Relaxed point defects in LuPt2Si2 (C2/m)

Each is one defect in a periodic cell, named by the atoms that it adds and removes. Nearby atoms may have rearranged, and its site needn't be the most stable one. Unless it was free, the lattice is the bulk crystal's, which may come from another functional.

One interstitial H atom (HLu2Pt4Si4), relaxed in PBEsol with the lattice free:
11
Lattice="-5.533 0.0535 -0.0065 -5.7211 -3.241 4.568 -11.5071 0.1729 9.1813" pbc="T T T"
Pt -4.328 -1.38 2.16
Si -5.879 -0.025 3.383
Lu -5.812 -2.995 4.565
Lu -8.566 -0.068 4.572
Si -8.462 -3.102 5.71
Si -11.242 0.096 5.755
Pt -10.049 -1.714 6.902
Pt -12.822 -1.294 7.064
H -12.913 -1.414 8.786
Pt -18.598 -1.6 11.286
Si -20.223 -2.945 12.509
